Relaxed structures: amorphous Hf73Al27 oxynitride with 17% N

A learned potential made each cell by melting and quenching, and DFT then relaxed it at 0 K.

A cell of the glass, with its volume free (Al10Hf26N10O52), relaxed in r2SCAN+rVV10:
98
Lattice="10.5624 0 0 0 10.5624 0 0 0 10.5624" pbc="T T T"
Hf 4.538 9.262 0.009
O 10.351 1.843 0.324
Hf 4.976 4.278 0.493
Hf 0.051 8.049 0.474
N 4.883 0.653 0.745
Al 2.708 6.573 0.786
Hf 7.629 6.665 0.823
O 8.663 8.454 0.832
Al 1.581 3.568 0.893
O 7.756 0.318 1.001
O 2.756 9.994 1.045
O 0.267 10.016 1.45
O 1.965 1.925 1.531
O 3.973 7.778 1.468
O 2.717 4.921 1.707
Al 3.491 1.15 1.846
Hf 6.387 1.543 1.809
Hf 9.467 0.888 1.914
O 0.21 4.342 1.921
N 1.396 7.348 1.932
O 5.304 5.54 2.027
O 4.736 2.872 2.106
O 8.061 2.618 2.191
O 8.089 5.674 2.616
Hf 2.416 8.96 2.825
Al 4.966 7.106 2.937
O 6.581 7.869 3.028
Hf 9.176 3.937 3.179
Hf 1.245 5.595 3.227
O 3.563 0.297 3.401
O 6.334 0.338 3.451
O 10.111 1.98 3.498
O 9.017 10.234 3.527
Hf 4.35 4.3 3.637
O 3.61 7.732 3.972
Al 7.195 6.075 4.217
O 0.116 6.838 4.279
Hf 7.501 9.226 4.279
O 1.163 9.551 4.272
O 0.134 4.308 4.451
N 5.346 5.847 4.58
N 2.68 4.985 4.699
Hf 10.427 0.558 4.885
Hf 4.897 0.736 4.858
N 4.937 2.772 4.853
O 8.016 4.549 4.875
O 7.821 7.396 5.257
O 1.428 1.813 5.604
Al 3.708 6.416 5.55
Hf 0.614 8.068 5.629
O 6.307 9.928 5.753
O 9.471 9.229 5.858
Hf 1.283 3.866 5.994
O 3.663 10.249 6.189
O 2.502 7.525 6.346
O 9.45 1.11 6.456
Al 8.419 4.381 6.571
Hf 5.078 3.547 6.74
O 10.058 3.947 7.017
Al 8.004 7.53 7.036
O 1.229 9.835 6.986
Hf 2.42 0.986 7.198
O 4.291 5.536 7.23
O 4.886 1.508 7.275
O 2.889 3.084 7.263
O 7.031 3.616 7.385
O 6.213 7.714 7.377
Hf 5.161 9.507 7.421
O 1.521 5.27 7.532
O 8.438 5.892 7.534
O 0.071 7.331 7.528
Hf 9.858 10.168 7.768
Hf 1.886 8.103 8.311
O 8.419 8.765 8.271
O 0.666 1.386 8.517
Hf 10.279 5.431 8.65
O 4.946 3.69 8.827
Hf 2.87 4.47 8.777
N 3.925 8.343 8.789
Hf 5.413 6.708 8.938
O 8.725 0.695 9.085
N 5.872 10.363 9.09
O 3.047 0.596 9.154
Al 9.754 2.155 9.248
Al 7.193 3.848 9.219
O 8.946 3.703 9.289
Hf 4.849 1.612 9.415
N 0.6 9.328 9.482
O 1.073 4.186 9.815
O 1.57 6.848 9.894
Hf 7.611 9.631 9.948
N 6.624 5.369 10.058
O 3.872 5.8 10.096
O 9.458 6.371 10.323
Hf 1.316 0.458 10.442
O 3.291 3.157 10.387
N 6.24 8.003 10.447
O 6.411 2.707 10.463

A cell of the glass, with its volume free (Al9Hf27N11O51), relaxed in r2SCAN+rVV10:
98
Lattice="10.4858 0 0 0 10.4858 0 0 0 10.4858" pbc="T T T"
Hf 3.286 6.422 0.061
N 8.677 0.349 0.249
N 1.171 0.725 0.484
O 6.544 2.104 0.494
O 3.526 8.42 0.454
Hf 8.103 8.865 0.505
O 9.353 6.111 0.644
O 7.596 4.389 0.827
O 10.139 3.455 0.898
O 1.354 6.277 0.948
O 6.653 7.395 0.906
Hf 5.676 3.811 1.219
Hf 8.505 2.248 1.357
O 2.15 3.721 1.547
Al 5.484 0.912 1.556
Hf 4.985 8.427 1.897
O 6.543 9.856 1.862
O 4.471 2.416 2.018
O 4.116 6.44 1.955
O 3.939 10.388 2.026
Al 0.479 0.261 2.135
Hf 0.312 5.029 2.182
Hf 7.563 6.151 2.193
O 8.779 8.58 2.46
N 9.406 0.925 2.82
O 6.883 1.691 2.908
O 6.273 4.676 2.902
O 0.957 9.23 3.02
Hf 2.906 2.758 3.228
O 8.884 3.498 3.193
O 9.304 6.114 3.196
O 1.467 1.259 3.306
O 6.559 7.435 3.52
Hf 7.812 10.254 3.472
O 0.926 3.723 3.681
Hf 3.308 6.504 3.784
N 4.092 8.454 3.755
Hf 2.749 9.97 3.843
N 1.286 6.429 3.903
Hf 10.113 7.82 3.923
Hf 10.178 2.214 4.31
Hf 7.179 3.369 4.382
N 3.332 4.416 4.39
O 3.615 1.142 4.546
O 9.016 9.363 4.942
O 6.297 10.123 4.904
Hf 5.659 8.06 5.194
O 5.493 2.746 5.273
Hf 1.478 4.829 5.388
O 8.437 2.192 5.497
N 6.738 5.106 5.496
N 4.159 6.684 5.771
O 9.544 6.917 5.823
O 2.362 9.394 5.803
O 0.177 0.846 5.907
Hf 4.755 4.653 5.943
O 0.246 3.421 6.04
Hf 5.131 0.919 6.065
Al 9.436 10.122 6.47
Hf 7.953 5.982 6.781
O 1.443 6.449 6.835
O 6.891 7.741 6.862
O 4.811 9.262 6.978
Hf 1.923 0.487 7.073
O 3.46 1.743 7.096
O 2.632 4.263 7.052
Al 10.469 7.374 7.259
Hf 9.492 2.444 7.435
Hf 3.083 7.993 7.436
O 8.705 4.287 7.477
O 0.035 9.097 7.453
O 6.098 1.425 7.658
N 8.757 0.511 7.91
O 5.035 4.127 7.927
Al 5.879 8.371 8.193
Al 3.561 3.16 8.299
Al 1.659 5.236 8.295
O 0.721 1.633 8.423
O 9.732 6.548 8.603
N 2.431 9.704 8.568
N 4.543 7.119 8.695
O 7.199 5.79 8.773
Al 5.497 5.553 8.873
O 0.353 4.212 9.008
O 1.779 6.938 9.115
Hf 7.086 0.877 9.248
O 6.983 9.199 9.27
O 8.491 2.672 9.402
Hf 10.286 10.44 9.424
O 2.765 4.494 9.486
Hf 8.813 4.7 9.572
O 3.195 2.036 9.667
Al 0.196 6.972 10.178
O 5.16 0.271 10.29
Hf 1.432 2.879 10.338
O 10.05 8.607 10.303
Hf 3.163 10.468 10.322
O 4.97 5.119 10.473

A cell of the glass, with its volume free (Al11Hf27N11O54), relaxed in r2SCAN+rVV10:
103
Lattice="10.6508 0 0 0 10.6508 0 0 0 10.6508" pbc="T T T"
O 9.039 0.582 0.049
Al 6.752 8.528 0.008
Hf 4.324 1.321 0.493
N 2.518 4.786 0.497
Al 7.296 0.926 0.736
Al 1.533 6.273 0.68
Hf 2.319 9.231 0.659
O 10.455 2.674 0.825
O 5.977 7.199 0.817
O 8.111 5.206 0.885
O 10.452 6.255 0.862
N 0.311 9.69 1.156
O 6.725 9.827 1.201
Hf 4.253 6.047 1.307
Hf 1.823 3.09 1.404
O 5.942 1.711 1.702
N 5.6 4.631 1.675
O 1.753 7.538 1.946
O 3.281 10.574 1.88
Hf 10.162 0.851 2.041
O 8.453 7.811 2.015
O 3.606 2.569 2.074
Hf 9.49 4.483 2.281
O 8.202 0.761 2.395
Hf 6.972 6.299 2.46
Hf 10.465 7.981 2.504
O 0.87 4.306 2.74
Hf 7.78 9.52 2.925
Hf 5.334 3.115 3.142
O 3.107 5.629 3.096
O 5.152 6.922 3.087
N 1.205 1.429 3.183
O 9.518 2.726 3.319
Al 2.834 0.582 3.457
O 9.96 6.065 3.509
O 9.795 9.728 3.543
N 7.754 4.652 3.563
Hf 1.373 5.802 4.129
O 7.5 7.502 4.244
O 4.176 1.43 4.258
O 0.765 7.855 4.28
Al 4.321 6.093 4.422
O 6.661 9.921 4.491
O 2.659 9.842 4.593
Al 8.285 2.905 4.659
Hf 0.395 2.495 4.838
O 4.694 4.378 4.762
N 6.534 2.463 4.901
Hf 8.339 5.842 5.245
Hf 0.657 9.678 5.234
Hf 5.581 0.737 5.432
O 9.199 1.528 5.425
O 2.875 6.458 5.515
Al 6.56 8.397 5.535
N 1.303 4.289 5.578
O 5.162 7.263 5.642
O 9.272 4.031 5.762
Hf 3.507 8.537 6.088
N 0.894 0.965 6.151
O 6.804 5.329 6.409
O 9.908 6.517 6.352
Hf 5.702 3.695 6.52
O 5.416 9.556 6.459
Al 2.74 4.85 6.629
O 9.641 9.628 6.6
O 1.518 8.566 6.681
O 7.575 7.77 6.868
Al 9.683 0.786 6.974
Al 9.329 7.981 7.211
O 5.645 1.439 7.332
O 3.273 0.006 7.361
Hf 10.644 4.782 7.39
O 4.383 5.077 7.373
O 3.035 3.023 7.512
Hf 1.893 1.354 7.902
O 0.326 2.891 8.049
Hf 5.667 6.725 7.962
N 3.865 7.978 7.982
O 8.388 1.502 8.061
N 1.804 5.478 8.164
O 6.557 3.63 8.34
Hf 1.859 7.585 8.47
Hf 4.866 10.03 8.474
O 10.616 0.614 8.687
Al 6.774 1.911 8.705
N 10.296 7.611 8.755
O 9.512 4.577 9.141
O 6.069 8.528 9.054
O 7.206 6.075 9.21
Hf 3.331 4.172 9.297
Hf 9.609 2.392 9.534
O 1.493 9.41 9.476
O 6.108 0.653 9.815
O 4.77 5.595 9.785
Hf 10.137 9.614 9.873
Hf 9.047 6.442 9.965
O 4.848 3.007 10.088
O 2.42 2.131 10.218
O 8.445 8.454 10.209
O 3.812 10.219 10.169
Hf 6.482 4.417 10.327
O 7.644 2.612 10.386
O 2.655 7.337 10.414

A cell of the glass, with its volume free (Al9Hf27N11O51), relaxed in r2SCAN+rVV10:
98
Lattice="10.5076 0 0 0 10.5076 0 0 0 10.5076" pbc="T T T"
Hf 5.45 3.976 0.082
Hf 2.414 2.108 0.198
O 3.333 0.373 0.448
Hf 8.534 4.041 0.5
Hf 9.943 0.389 0.818
O 3.045 8.233 0.814
N 3.611 3.538 0.908
O 1.934 5.956 0.956
O 5.862 1.202 1.147
N 0.941 1.663 1.568
O 8.903 2.254 1.554
Al 1.469 7.829 1.628
O 5.569 9.242 1.597
O 1.023 9.646 1.568
O 6.794 3.922 1.739
O 10.062 4.775 1.712
N 4.86 6.028 1.664
O 8.251 10.103 1.807
Al 4.531 0.239 2.128
O 10.23 7.333 2.136
Hf 3.097 4.893 2.296
Al 5.646 7.65 2.272
Hf 7.21 1.752 2.621
O 7.286 7.016 2.556
Hf 0.055 2.975 2.828
O 3.446 9.599 3.013
O 3.429 1.582 3.092
Hf 8.763 8.488 3.092
Hf 1.727 0.294 3.217
Hf 6.237 5.189 3.349
O 2.004 7.129 3.332
N 1.543 4.244 3.559
Hf 0.132 5.892 3.619
O 5.682 0.774 3.702
O 10.265 9.772 3.747
O 4.436 4.351 3.794
O 5.112 7.38 3.974
O 9.299 4.204 4.144
O 6.669 3.218 4.153
N 8.299 1.172 4.314
N 0.58 1.812 4.464
Hf 3.269 8.219 4.475
Hf 4.556 2.454 4.575
O 9.439 7.197 4.631
O 7.447 8.845 4.69
Al 9.913 0.468 4.97
O 6.934 5.924 5.119
O 2.111 9.792 5.071
Hf 6.744 0.134 5.44
Al 6.265 7.65 5.397
Hf 8.418 2.915 5.477
Hf 1.321 3.561 5.579
O 0.738 5.706 5.641
O 3.011 2.265 5.884
O 5.249 9.2 5.869
O 5.418 1.555 6.264
O 3.413 7.472 6.326
O 5.016 4.644 6.586
Hf 9.779 6.973 6.623
O 10.399 10.468 6.599
O 10.069 3.403 6.702
Al 1.456 9.694 6.688
Al 6.622 5.24 6.757
N 8.006 0.893 6.917
O 7.286 3.527 6.983
O 2.463 4.467 6.955
O 0.892 8.068 6.991
O 6.154 7.148 7.197
Hf 2.117 6.386 7.521
O 8.59 8.308 7.519
O 8.305 5.654 7.574
Hf 3.732 1.341 7.658
Al 3.958 4.235 7.85
Hf 4.575 8.801 7.779
N 2.802 10.082 7.859
Al 9.708 4.442 8.075
Hf 6.766 1.884 8.231
N 0.259 5.922 8.342
Hf 9.101 10.161 8.267
N 5.452 0.153 8.579
O 2.388 2.314 8.746
O 4.871 2.952 8.734
O 3.016 7.82 8.84
O 3.365 5.398 9.026
Hf 7.375 7.117 8.995
N 0.236 0.008 9.525
O 7.987 0.804 9.641
O 5.898 5.664 9.62
O 5.526 8.168 9.602
O 9.955 3.765 9.666
O 7.184 3.241 9.761
O 8.009 8.828 9.841
Hf 2.038 9.446 9.901
O 8.546 6.025 10.323
Hf 4.06 6.791 10.326
O 0.71 7.904 10.301
Hf 0.126 6.065 10.408
Hf 6.456 10.028 10.386

A cell of the glass, with its volume free (Al10Hf26N10O52), relaxed in r2SCAN+rVV10:
98
Lattice="10.4902 0 0 0 10.4902 0 0 0 10.4902" pbc="T T T"
O 2.509 0.464 0.365
O 10.423 1.041 0.475
O 6.298 4.78 0.53
N 5.394 8.181 0.526
Al 7.717 5.726 0.874
O 9.317 4.996 1.004
O 3.497 5.673 0.963
O 8.642 2.565 1.141
O 3.28 2.916 1.202
Hf 3.832 9.62 1.207
O 7.492 9.632 1.195
O 5.847 2.432 1.355
O 0.778 3.517 1.435
O 0.597 6.985 1.451
Hf 1.611 1.651 1.706
Hf 8.854 0.482 1.822
Al 6.606 8.227 1.901
Hf 4.795 4.292 1.958
O 7.918 7.072 1.977
Hf 1.873 5.487 2.185
Al 0.818 8.41 2.566
O 1.75 10.046 2.648
Hf 9.49 3.682 2.711
O 9.734 9.326 2.662
O 4.722 10.274 2.809
Al 6.619 2.433 2.926
O 7.512 4.014 2.901
O 2.372 7.443 3.053
O 10.185 1.612 3.209
O 5.664 5.93 3.198
N 7.582 0.995 3.518
O 2.357 2.074 3.541
O 0.41 4.818 3.583
N 3.183 4.91 3.622
O 6.746 8.707 3.623
N 5.265 3.256 3.779
Hf 8.642 7.899 3.876
Al 6.08 10.321 3.87
O 0.14 7.445 4.144
Al 4.291 6.242 4.218
Hf 1.524 0.51 4.541
Hf 6.8 4.779 4.738
N 8.309 6.089 4.658
Hf 3.513 3.222 4.794
Al 2.066 7.618 4.83
Al 8.966 1.522 4.851
O 8.883 3.392 4.942
O 3.853 7.713 5.109
Hf 10.166 5.519 5.323
O 1.507 9.196 5.438
O 8.997 9.021 5.636
O 5.637 10.438 5.551
O 0.17 1.308 5.751
O 5.062 5.683 5.832
O 2.889 1.275 5.866
O 5.133 2.921 6.212
N 1.381 6.559 6.171
N 8.057 1.298 6.515
Al 4.774 7.457 6.606
O 6.483 7.875 6.633
O 2.892 3.992 6.688
Hf 7.402 9.847 6.696
Hf 0.156 8.31 6.815
O 0.077 4.123 6.866
O 7.282 4.652 6.887
Hf 4.794 1.137 6.989
O 9.417 6.652 7.098
Hf 8.735 3.107 7.159
Hf 1.422 1.47 7.579
Hf 4.849 4.403 7.63
Hf 1.615 5.265 7.766
Hf 7.566 6.66 7.85
O 3.909 7.876 8.05
N 0.81 10.019 8.065
O 5.906 10.36 8.058
O 3.255 0.857 8.261
O 10.01 1.917 8.437
N 8.216 9.04 8.48
O 5.743 6.051 8.575
O 0.982 7.355 8.646
O 3.356 5.228 8.811
N 5.296 2.752 8.856
O 8.401 3.691 9.138
Hf 9.566 10.45 9.23
O 1.742 2.66 9.276
Al 1.521 8.917 9.408
O 0.449 5.051 9.489
O 8.171 6.582 9.813
Hf 4.178 6.881 9.802
Hf 6.518 9.697 9.844
O 7.77 0.907 9.944
Hf 3.691 1.949 9.946
Hf 10.216 3.241 10.134
Hf 6.898 2.804 10.193
Hf 10.147 6.791 10.208
O 10.422 8.919 10.334
O 4.94 0.326 10.488
O 2.764 8.301 10.462

A cell of the glass, with its volume free (Al11Hf27N11O54), relaxed in r2SCAN+rVV10:
103
Lattice="10.6436 0 0 0 10.6436 0 0 0 10.6436" pbc="T T T"
O 4.069 3.591 0.004
Al 0.944 2.31 0.237
Hf 7.777 9.073 0.264
O 7.623 2.996 0.441
N 6.051 7.801 0.487
O 1.364 6.489 0.622
N 3.09 8.495 0.623
O 5.66 1.609 0.701
O 9.351 4.78 0.676
O 8.682 7.34 1.008
O 0.5 10.332 0.996
Hf 5.683 3.773 1.147
O 2.126 1.729 1.439
O 10.466 2.763 1.626
Hf 0.544 5.009 1.555
Hf 3.268 6.616 1.555
Hf 2.696 10.371 1.574
Al 8.683 3.432 1.81
O 5.042 5.624 1.904
Hf 6.916 6.58 1.896
O 4.693 10.19 1.955
O 7.496 10.188 2.046
O 7.429 4.632 2.521
O 2.391 4.82 2.451
Hf 6 1.027 2.61
O 1.649 8.933 2.711
Al 0.102 9.719 2.673
O 7.929 2.173 2.945
N 5.228 3.003 3.034
Hf 1.158 2.018 3.248
O 10.314 5.833 3.185
O 9.515 8.689 3.354
O 3.377 6.991 3.541
Al 7.874 9.329 3.548
O 2.767 0.364 3.685
N 7.102 7.676 3.701
N 0.006 0.428 3.974
O 10.276 3.192 4.128
Hf 3.49 4.771 4.216
Hf 6.554 3.959 4.384
Hf 9.278 6.923 4.432
Hf 2.807 8.709 4.37
O 5.412 0.547 4.472
Hf 8.99 1.655 4.597
N 2.251 3.01 4.621
O 5.338 5.627 4.842
O 7.915 10.531 4.853
Hf 3.692 1.542 5.149
O 7.941 5.458 5.106
O 2.133 5.521 5.485
O 4.637 3.39 5.572
Hf 6.047 7.464 5.592
N 1.21 8.458 5.577
N 7.281 2.486 5.786
Hf 0.604 4.072 5.761
N 4.179 8.45 5.87
Al 6.529 0.59 5.975
Hf 0.52 10.375 6.029
O 10.397 6.121 6.086
O 8.384 7.818 6.262
O 10.079 1.559 6.39
Al 1.376 6.837 6.433
N 2.346 0.58 6.572
O 6.287 9.487 6.644
O 9.473 3.973 6.74
O 4.944 1.025 6.855
Hf 8.455 5.724 7.115
Al 8.714 2.452 7.284
Hf 5.568 3.246 7.393
Hf 4.024 9.756 7.371
O 1.483 3.523 7.486
O 6.479 6.737 7.469
O 7.77 0.812 7.634
O 10.024 9.837 7.641
Hf 7.989 9.354 7.75
Al 1.923 1.847 7.889
O 7.233 4.261 7.961
O 4.607 4.885 8.129
O 1.919 6.291 8.057
O 3.42 2.505 8.543
O 2.054 9.423 8.539
O 4.383 8.267 8.815
O 5.839 2.22 9.036
Hf 2.757 4.469 9.021
O 9.268 5.604 8.991
O 8.898 2.67 9.053
Hf 5.526 6.418 9.23
O 8.323 8.004 9.195
O 0.969 1.374 9.351
Hf 0.257 10.082 9.539
N 6.549 10.053 9.547
Hf 2.226 7.68 9.569
Hf 7.464 1.319 9.755
Al 8.303 4.267 9.812
O 0.188 8.065 9.789
Al 4.353 1.927 10.021
O 3.63 6.106 10.109
Al 9.49 6.943 10.086
O 9.014 10.585 10.132
O 3.571 0.361 10.26
O 1.352 3.942 10.412
O 6.742 5.267 10.428
Hf 4.87 9.381 10.579
